Relaxed structures: amorphous Ge26Sn8Se45Te21

A learned potential made each cell by melting and quenching, and DFT then relaxed it at 0 K.

A cell of the glass, with its volume free (26 Ge, 45 Se, 8 Sn and 21 Te atoms), relaxed in r2SCAN+rVV10:
100
Lattice="14.6344 0 0 0 14.6344 0 0 0 14.6344" pbc="T T T"
Se 7.937 0.556 0.112
Ge 7.62 8.7 0.197
Te 10.237 11.655 0.411
Se 1.585 13.116 0.386
Se 1.481 5.477 0.51
Se 12.33 0.824 0.761
Te 6.876 4.515 0.784
Te 9.854 7.549 1.119
Sn 3.319 11.128 1.094
Te 0.743 1.723 1.181
Te 6.682 11.042 1.225
Ge 11.335 2.859 1.316
Se 4.872 13.42 1.608
Ge 7.678 2.222 1.837
Te 3.421 2.157 1.859
Te 12.64 11.597 1.88
Ge 0.242 4.112 2.049
Te 2.299 7.375 1.957
Se 12.545 4.605 2.368
Sn 11.053 14.204 2.79
Se 6.131 7.804 2.97
Se 9.79 2.262 3.065
Ge 6.747 5.509 3.171
Sn 0.758 13.827 3.553
Te 6.245 1.589 3.826
Te 12.641 8.183 3.819
Ge 7.329 11.166 3.802
Ge 3.154 5.965 3.969
Te 9.579 9.821 4.043
Se 8.943 5.368 4.114
Se 0.811 11.089 4.05
Se 5.016 4.442 4.413
Se 7.814 13.515 4.357
Te 1.181 4.318 4.481
Te 3.396 14.149 4.998
Se 5.359 10.784 5.12
Ge 5.345 8.406 5.155
Te 12.986 14.564 5.227
Ge 13.671 10.116 5.302
Sn 8.93 7.531 5.533
Se 3.087 7.808 5.557
Te 12.841 6.212 5.719
Sn 11.832 12.083 6.039
Ge 9.301 13.218 6.262
Sn 2.251 10.668 6.594
Se 6.752 7.556 6.874
Se 7.008 2.142 6.978
Se 10.735 2.644 7.064
Ge 8.652 4.469 7.211
Se 0.025 9.313 7.269
Ge 9.044 0.861 7.529
Te 10.841 7.047 7.514
Ge 2.92 14.223 7.481
Se 14.101 3.894 7.7
Se 2.145 1.806 7.79
Se 8.023 11.9 7.765
Se 1.258 12.717 8.218
Se 12.008 11.447 8.567
Te 3.161 5.519 8.729
Se 4.991 13.85 8.68
Ge 12.338 2.772 8.889
Te 4.27 9.444 9.057
Ge 9.761 11.256 9.24
Ge 0.697 5.218 9.344
Ge 7.033 2.482 9.397
Se 13.062 0.589 9.513
Se 7.732 4.705 9.505
Se 8.854 9.047 9.481
Se 8.704 0.846 9.908
Sn 0.855 1.371 9.929
Se 13.825 6.954 9.945
Se 11.187 4.046 10.517
Sn 2.898 11.697 10.471
Ge 3.809 7.384 10.563
Ge 4.505 0.198 10.799
Se 5.132 2.484 10.838
Se 0.687 10.24 10.78
Se 9.565 12.567 11.231
Ge 13.013 5.249 11.426
Se 2.223 0.003 11.608
Te 0.633 3.74 11.581
Se 5.871 6.648 11.646
Ge 9.56 8.67 11.715
Se 9.267 6.338 11.963
Se 11.808 9.341 12.019
Se 2.21 7.078 12.32
Se 5.765 13.466 12.298
Te 13.335 13.023 12.528
Ge 11.224 11.571 12.619
Ge 1.728 9.393 12.665
Se 7.974 9.987 12.84
Se 3.784 10.494 13.095
Se 12.851 6.181 13.563
Ge 10.506 5.871 13.931
Se 10.204 3.497 13.974
Se 4.374 2.049 14.131
Te 5.464 7.251 14.114
Ge 5.638 0.044 14.37
Se 0.231 9.45 14.523
Ge 14.386 11.792 14.518

A cell of the glass, with its volume free (26 Ge, 45 Se, 8 Sn and 21 Te atoms), relaxed in r2SCAN+rVV10:
100
Lattice="14.5824 0 0 0 14.5824 0 0 0 14.5824" pbc="T T T"
Ge 9.361 13.511 0.092
Ge 10.395 2.321 0.265
Se 0.341 0.424 0.528
Se 7.246 8.873 0.685
Sn 5.356 10.906 0.857
Te 5.261 4.561 0.96
Ge 6.581 1.868 1.114
Se 13.597 8.036 1.072
Se 1.736 11.367 1.17
Ge 2.211 13.69 1.29
Ge 11.713 9.455 1.581
Se 11.464 0.631 2.041
Se 8.673 2.945 2.14
Se 7.859 13.908 2.162
Se 10.06 7.978 2.432
Te 12.49 4.255 2.503
Se 2.099 2.971 2.569
Te 4.05 8.722 2.644
Sn 6.246 6.599 2.987
Ge 13.347 6.663 2.997
Se 12.393 11.248 2.961
Ge 9.423 0.861 3.119
Sn 8.527 11.172 3.075
Ge 4.297 3.745 3.2
Se 2.692 13.819 3.61
Te 5.645 1.582 3.931
Se 0.859 6.243 4.045
Se 6.079 11.991 4.108
Ge 1.834 1.369 4.276
Te 8.797 5.022 4.538
Ge 5.452 9.772 4.54
Te 11.469 7.601 4.563
Se 4.555 5.401 4.783
Se 7.648 8.869 4.864
Se 14.203 1.153 5.131
Te 1.237 10.508 5.09
Se 9.826 12.344 5.222
Ge 7.53 2.835 5.304
Ge 11.691 10.653 5.304
Se 9.124 1.038 5.472
Sn 0.906 7.791 6.048
Se 2.98 1.981 6.268
Te 13.778 12.413 6.588
Se 4.646 9.159 6.723
Sn 7.873 11.161 6.701
Te 8.6 6.609 6.803
Se 3.954 12.883 7.016
Ge 0.741 1.916 7.131
Ge 2.942 10.755 7.053
Se 6.368 3.107 7.342
Se 2.691 6.726 7.535
Te 14.021 4.122 7.575
Te 13.188 8.16 7.585
Se 10.029 4.854 8.104
Te 12.157 14.255 8.185
Se 9.925 10.103 8.274
Ge 14.127 10.506 8.437
Se 7.151 14.117 8.38
Ge 8.016 3.909 8.82
Ge 5.472 12.58 8.846
Ge 1.392 5.288 8.923
Se 1.833 10.29 9.112
Te 0.595 0.352 9.238
Se 3.305 3.868 9.397
Se 6.287 10.514 9.73
Sn 12.606 5.864 9.923
Te 3.367 0.804 10.061
Ge 8.66 10.648 10.136
Se 6.964 5.543 10.227
Se 8.754 2.343 10.54
Ge 11.791 13.077 10.501
Se 0.514 6.216 10.83
Te 12.929 10.723 10.757
Se 4.247 13.08 10.855
Sn 7.162 0 11.09
Se 12.001 3.586 11.188
Se 9.527 12.663 11.257
Se 8.558 8.861 11.683
Ge 3.643 4.26 11.765
Ge 7.517 3.938 11.879
Se 11.794 7.263 12.071
Te 0.96 12.76 12.076
Te 4.214 6.786 12.277
Te 12.445 0.206 12.352
Se 5.493 2.734 12.372
Sn 2.201 0.775 12.896
Ge 11.403 5.111 12.86
Se 0.836 8.949 12.866
Se 4.392 10.261 12.951
Se 1.851 3.355 13.06
Ge 2.206 10.831 13.439
Se 7.437 12.151 13.599
Se 8.457 1.057 13.699
Ge 8.561 10.053 13.742
Te 8.869 5.036 13.822
Te 2.208 7.2 14.112
Se 10.94 10.436 14.121
Ge 13.633 13.017 14.088
Te 13.242 4.103 14.477
Se 4.033 14.439 14.545

A cell of the glass, with its volume free (26 Ge, 45 Se, 8 Sn and 21 Te atoms), relaxed in r2SCAN+rVV10:
100
Lattice="14.3979 0 0 0 14.3979 0 0 0 14.3979" pbc="T T T"
Se 7.636 6.627 0.268
Se 5.091 3.813 0.421
Ge 5.355 9.692 0.501
Te 3.129 10.976 0.548
Se 1.923 2.599 0.616
Te 9.475 9.442 0.681
Sn 5.971 1.235 0.892
Ge 2.022 5.073 0.915
Sn 2.053 8.306 1.038
Te 13.679 5.483 1.418
Te 9.333 3.34 1.497
Te 9.859 6.055 1.459
Se 0.373 13.721 1.522
Se 9.137 14.183 1.454
Sn 13.993 2.076 1.716
Ge 10.945 12.614 1.804
Sn 5.483 6.432 2.157
Te 13.872 9.637 2.453
Se 6.33 9.249 2.721
Se 4.113 0.887 2.823
Te 9.863 10.664 3.104
Te 12.676 13.736 3.45
Se 3.316 11.595 3.521
Se 2.99 7.73 3.614
Ge 8.56 14.195 3.769
Ge 14.047 7.302 3.886
Se 11.722 3.414 4.097
Te 2.142 4.533 4.196
Ge 4.417 9.556 4.153
Te 1.167 1.879 4.393
Se 7.582 1.918 4.446
Se 4.611 4.032 4.352
Se 6.744 12.823 4.421
Se 11.637 7.42 4.501
Ge 5.605 0.537 4.591
Sn 14.271 10.818 4.955
Se 10.455 13.675 5.077
Se 6.973 6.7 5.244
Ge 11.726 5.375 5.591
Ge 13.459 2.771 5.659
Te 2.07 12.38 5.706
Ge 10.075 2.122 6.225
Ge 5.175 5.425 6.243
Se 0.567 8.562 6.256
Se 4.125 0.948 6.444
Se 5.189 9.96 6.429
Se 9.071 9.75 6.528
Se 13.922 4.942 6.553
Se 12.241 11.138 6.57
Ge 7.065 8.495 6.798
Se 3.444 6.66 7.116
Se 12.472 1.388 7.289
Te 9.948 4.755 7.334
Se 6.484 4.031 7.672
Ge 13.269 9.354 7.731
Se 9.155 13.357 8.044
Ge 4.953 2.311 8.243
Ge 5.646 13.1 8.193
Te 1.018 13.912 8.26
Ge 8.574 1.27 8.369
Se 11.828 7.704 8.703
Ge 9.74 8.922 8.666
Ge 2.626 10.304 8.777
Se 2.922 2.99 9.147
Sn 12.367 3.679 9.093
Se 7.666 7.731 9.136
Se 0.522 6.491 9.448
Se 6.363 0.885 9.633
Se 0.086 10.425 9.567
Sn 3.243 5.881 9.713
Se 6.52 11.201 9.687
Te 3.273 12.911 9.806
Ge 8.617 12.184 10.022
Se 12.166 13.554 10.034
Ge 8.361 5.259 10.128
Se 9.981 2.279 10.216
Se 10.267 10.495 10.349
Ge 14.303 0.067 10.546
Ge 0.8 8.407 10.766
Se 3.082 8.995 10.921
Se 14.377 2.362 11.114
Se 6.205 5.006 11.352
Ge 10.764 0.361 11.472
Te 9.893 6.787 11.833
Se 8.713 13.609 11.958
Te 11.79 4.807 12.134
Sn 2.562 2.704 12.186
Te 5.293 12.675 12.194
Se 0.732 13.078 12.334
Se 1.648 5.5 12.716
Te 13.682 8.678 12.875
Ge 13.809 6.102 13.251
Se 8.737 3.047 13.433
Ge 6.915 4.576 13.543
Te 3.829 0.107 13.685
Te 11.886 1.267 13.708
Te 7.287 11.024 13.8
Ge 13.441 13.562 13.951
Se 4.58 7.553 14.148
Se 11.875 11.785 14.162

A cell of the glass, with its volume free (26 Ge, 45 Se, 8 Sn and 21 Te atoms), relaxed in r2SCAN+rVV10:
100
Lattice="14.5976 0 0 0 14.5976 0 0 0 14.5976" pbc="T T T"
Se 4.144 3.356 0.06
Se 10.605 3.389 0.404
Te 7.936 10.031 0.395
Ge 5.076 7.575 0.675
Te 5.209 10.206 0.655
Se 14.384 6.563 0.878
Sn 8.964 5.519 1.159
Te 12.308 14.239 1.196
Ge 13.969 11.476 1.368
Se 1.786 0.47 1.53
Se 7.295 2.442 1.596
Ge 1.849 7.384 1.735
Te 11.891 9.635 1.87
Se 14.16 3.35 2.114
Te 1.789 10.004 2.196
Ge 14.246 0.976 2.419
Ge 5.033 3.341 2.376
Ge 11.844 3.583 2.471
Ge 12.99 7.432 2.591
Te 5.505 6.196 2.873
Se 11.252 5.848 3.193
Te 3.092 1.546 3.471
Te 8.045 12.1 3.597
Te 2.861 6.135 3.785
Se 10.98 2.116 4.051
Te 10.692 12.632 4.092
Se 8.835 8.349 4.246
Te 3.314 13.133 4.21
Ge 0.642 9.582 4.543
Se 5.237 9.104 4.624
Se 14.237 0.222 4.662
Se 14.222 7.425 4.674
Se 13.805 11.447 4.734
Se 8.299 4.527 4.841
Ge 11.535 10.148 4.935
Sn 7.409 10.147 5.506
Ge 3.941 10.874 5.483
Se 4.42 3.763 5.58
Se 6.354 0.579 5.696
Ge 8.595 6.66 5.89
Sn 12.928 2.057 5.972
Se 0.406 3.845 6.089
Ge 4.495 13.873 6.427
Ge 6.508 4.398 6.456
Se 2.003 9.72 6.508
Se 9.614 0.04 6.925
Sn 0.693 12.288 7.047
Se 6.579 6.655 7.184
Se 10.536 6.846 7.259
Se 5.223 11.765 7.33
Se 11.629 3.839 7.394
Se 11.242 10.885 7.38
Ge 7.576 0.997 7.672
Sn 2.695 3.286 7.689
Se 3.077 0.276 7.984
Ge 13.748 4.691 8.025
Se 7.767 9.674 8.049
Se 13.192 0.44 8.11
Ge 10.062 9.011 8.158
Se 7.508 3.282 8.326
Se 2.835 6.103 8.341
Te 13.933 7.346 8.334
Ge 10.957 0.222 8.868
Te 14.039 10.735 9.129
Se 6.786 14.346 9.617
Se 0.212 3.519 9.842
Te 2.173 11.194 9.826
Sn 4.625 1.806 9.886
Ge 4.832 5.546 9.866
Se 10.961 12.809 10.127
Se 10.112 1.946 10.317
Ge 1.634 5.405 10.308
Te 4.887 8.238 10.492
Te 11.026 8.948 10.565
Se 8.138 6.142 10.686
Te 0.121 7.388 10.976
Ge 8.201 0.897 11.301
Se 11.618 4.791 11.342
Te 5.205 11.831 11.426
Ge 10.256 6.671 11.565
Sn 0.675 13.182 11.565
Se 3.335 4.627 11.685
Se 2.974 0.839 11.793
Ge 6.962 7.79 11.945
Se 6.857 2.678 12.148
Sn 3.126 10.028 12.422
Ge 11.004 13.609 12.367
Se 8.178 9.777 12.463
Ge 4.059 13.634 12.835
Se 8.776 14.104 13.121
Te 12.936 0.606 13.205
Te 13.862 10.844 13.234
Te 11.169 11.34 13.629
Ge 12.211 5.112 13.728
Se 6.583 6.379 13.848
Se 2.154 12.575 13.801
Se 10.525 7.075 13.948
Ge 5.964 1.958 14.318
Se 2.993 6.927 14.333
Se 5.578 14.231 14.578

A cell of the glass, with its volume free (26 Ge, 45 Se, 8 Sn and 21 Te atoms), relaxed in r2SCAN+rVV10:
100
Lattice="14.6787 0 0 0 14.6787 0 0 0 14.6787" pbc="T T T"
Se 7.206 4.49 0.253
Te 1.693 14.027 0.272
Se 10.474 5.904 0.352
Se 1.307 5.686 0.459
Ge 11.869 10.899 0.708
Te 0.124 1.539 1.072
Se 11.111 2.205 1.117
Te 9.28 10.029 1.064
Ge 5.226 3.641 1.323
Ge 8.329 2.326 1.393
Se 2.147 10.899 1.399
Se 13.439 8.276 1.612
Ge 11.067 14.582 1.608
Ge 12.068 6.362 2.046
Sn 8.41 6.457 2.023
Se 5.991 12.039 2.034
Te 3.181 8.584 2.08
Se 2.983 14.381 2.501
Se 13.49 4.592 2.65
Se 8.945 13.999 2.59
Se 5.873 1.878 2.743
Ge 3.655 12.128 2.691
Te 3.936 5.489 2.76
Se 12.961 13.916 2.908
Sn 11.847 2.785 3.707
Te 2.3 2.977 4.039
Te 9.462 4.593 4.217
Te 10.725 7.097 4.163
Se 10.914 10.908 4.205
Ge 6.237 11.336 4.258
Te 5.937 6.217 4.679
Se 7.515 9.399 4.688
Se 0.467 6.829 4.909
Se 3.983 11.183 4.899
Ge 12.186 12.794 4.867
Ge 9.004 14.596 4.914
Se 0.991 0.848 4.983
Sn 5.178 2.668 5.281
Se 8.187 1.914 5.612
Se 4.751 0.036 5.7
Ge 9.091 10.847 5.726
Se 14.368 12.336 5.663
Se 7.541 12.759 5.844
Sn 2.007 5.045 6.266
Se 10.911 14.193 6.291
Se 14.119 3.741 6.527
Te 4.369 7.485 6.602
Se 8.075 6.886 6.919
Ge 0.228 7.912 6.918
Ge 0.559 1.697 7.108
Se 12.8 9.002 7.147
Se 1.673 9.748 7.418
Ge 14.243 10.847 7.535
Te 10.277 3.644 7.652
Ge 3.809 0.249 7.821
Se 9.751 10.287 7.911
Te 11.325 6.168 8.05
Se 2.415 12.983 8.012
Se 13.715 0.389 8.335
Se 2.576 2.265 8.279
Ge 13.559 5.004 8.518
Ge 7.995 8.692 8.455
Te 4.793 5.841 8.753
Se 6.006 9.952 8.753
Se 0.638 6.559 8.878
Ge 7.532 5.495 9.017
Ge 0.607 13.656 9.413
Se 13.916 11.729 9.721
Se 7.268 13.516 9.711
Ge 5.194 14.635 9.873
Ge 10.862 3.064 10.121
Se 6.108 2.14 10.353
Se 13.266 3.486 10.359
Se 8.429 7.463 10.394
Se 10.28 0.783 10.51
Ge 6.937 11.293 10.533
Se 3.356 11.08 11.05
Se 2.344 5.045 11.343
Te 9.38 11.002 11.405
Ge 3.631 13.444 11.467
Te 1.341 0.006 11.723
Sn 8.323 1.852 11.828
Se 9.53 4.143 11.813
Sn 4.855 4.331 12.214
Te 13.173 6.164 12.385
Ge 5.328 11.131 12.39
Te 4.28 7.398 12.598
Ge 0.677 4.811 13.024
Se 12.131 9.858 13.056
Sn 9.586 8.518 13.222
Se 1 9.237 13.347
Te 14.004 2.575 13.407
Se 4.935 13.237 13.477
Ge 13.634 8.187 13.903
Te 5.991 9.151 13.954
Sn 8.477 12.302 13.962
Te 11.239 13.336 14.015
Se 7.718 0.841 14.057
Te 3.704 2.648 14.21
Ge 2.414 7.671 14.455

A cell of the glass, with its volume free (26 Ge, 45 Se, 8 Sn and 21 Te atoms), relaxed in r2SCAN+rVV10:
100
Lattice="14.6915 0 0 0 14.6915 0 0 0 14.6915" pbc="T T T"
Te 6.023 1.11 0.138
Ge 6.246 6.566 0.06
Ge 5.24 13.333 0.447
Se 4.143 7.62 0.593
Sn 1.65 14.475 0.712
Se 9.749 1.838 0.935
Se 0.893 5.663 0.971
Te 13.582 14.218 0.99
Te 8.727 9.882 1.085
Ge 14.353 9.64 1.349
Sn 1.705 3.341 1.649
Se 11.374 5.137 1.634
Se 7.844 5.882 1.586
Ge 2.813 6.329 2.182
Se 13.198 7.992 2.515
Ge 4.002 9.466 2.498
Se 8.877 13.769 2.459
Se 0.833 11.214 2.744
Ge 7.733 11.663 2.697
Se 5.433 12.378 2.655
Se 2.951 0.347 2.839
Se 3.778 4.254 2.866
Ge 8.49 7.953 3.042
Se 14.467 2.509 3.145
Ge 13.69 12.659 3.072
Se 11.61 11.493 3.188
Sn 11.355 3.176 3.679
Se 2.374 7.924 3.808
Se 8.394 2.476 3.99
Te 6.066 8.598 4.008
Ge 11.974 9.098 4.354
Ge 8.263 0.116 4.489
Se 8.06 10.774 4.901
Se 13.83 13.994 4.986
Sn 1.699 14.322 4.98
Se 5.957 14.609 5.146
Te 11.537 5.751 5.325
Ge 0.371 3.062 5.399
Se 7.125 5.433 5.466
Sn 10.315 12.046 5.519
Se 2.807 12.092 5.702
Te 13.952 9.926 5.99
Ge 7.659 3.208 6.146
Te 1.053 5.54 6.064
Se 9.85 14.516 6.223
Se 2.15 1.731 6.333
Se 12.966 2.201 6.259
Ge 9.209 5.85 6.525
Te 6.164 1.393 7.228
Se 4.986 7.947 7.227
Te 9.167 8.292 7.404
Te 11.858 10.794 7.544
Ge 12.207 4.071 7.699
Se 9.288 3.77 7.838
Te 4.098 12.753 7.752
Se 1.567 8.13 8.026
Se 0.069 4.776 8.303
Te 8.003 12.053 8.37
Te 0.158 13.478 8.406
Ge 6.887 8.161 8.628
Ge 3.524 7.169 8.904
Se 3.833 4.773 8.954
Te 12.194 7.073 9.374
Se 11.046 14.566 9.381
Te 2.196 12.148 9.691
Se 7.187 6.164 9.907
Se 13.222 2.63 10.006
Ge 1.849 4.008 10.005
Ge 0.112 0.858 10.095
Ge 0.233 7.333 10.071
Te 6.632 10.332 10.092
Se 2.342 1.673 10.246
Sn 12.573 12.486 10.327
Ge 9.156 13.449 10.266
Te 10.615 8.787 10.907
Se 7.55 0.366 11.037
Se 3.958 8.099 11.072
Se 14.489 9.759 11.111
Ge 5.847 6.796 11.73
Ge 11.88 1.341 11.89
Sn 12.884 4.918 11.866
Se 13.919 14.447 12.068
Te 1.233 5.134 12.205
Te 9.931 11.934 12.222
Ge 12.669 8.97 12.493
Se 9.818 4.73 12.87
Se 5.501 4.927 13.174
Se 7.021 8.247 13.226
Ge 0.675 11.036 13.19
Ge 7.648 14.43 13.338
Se 12.981 6.997 13.723
Se 6.747 12.233 13.665
Se 13.055 2.847 13.822
Te 10.182 14.333 14.05
Se 1.995 2.019 14.188
Se 3.106 12.737 14.205
Te 12.733 10.958 14.302
Sn 10.11 6.898 14.467
Se 1.287 8.99 14.49
Ge 10.948 3.569 14.603
